Relaxed crystal structures

Ti2V2C3 (C2/m), relaxed in PBEsol:
{"group": "C2/m", "cell": {"a": 9.979, "b": 2.999, "c": 5.08, "beta": 103.76}, "sites": [["Ti", "4i", 0.3804, 0, 0.1325], ["V", "4i", 0.1419, 0, 0.3532], ["C", "2a", 0, 0, 0], ["C", "4i", 0.2477, 0, 0.7442]]}
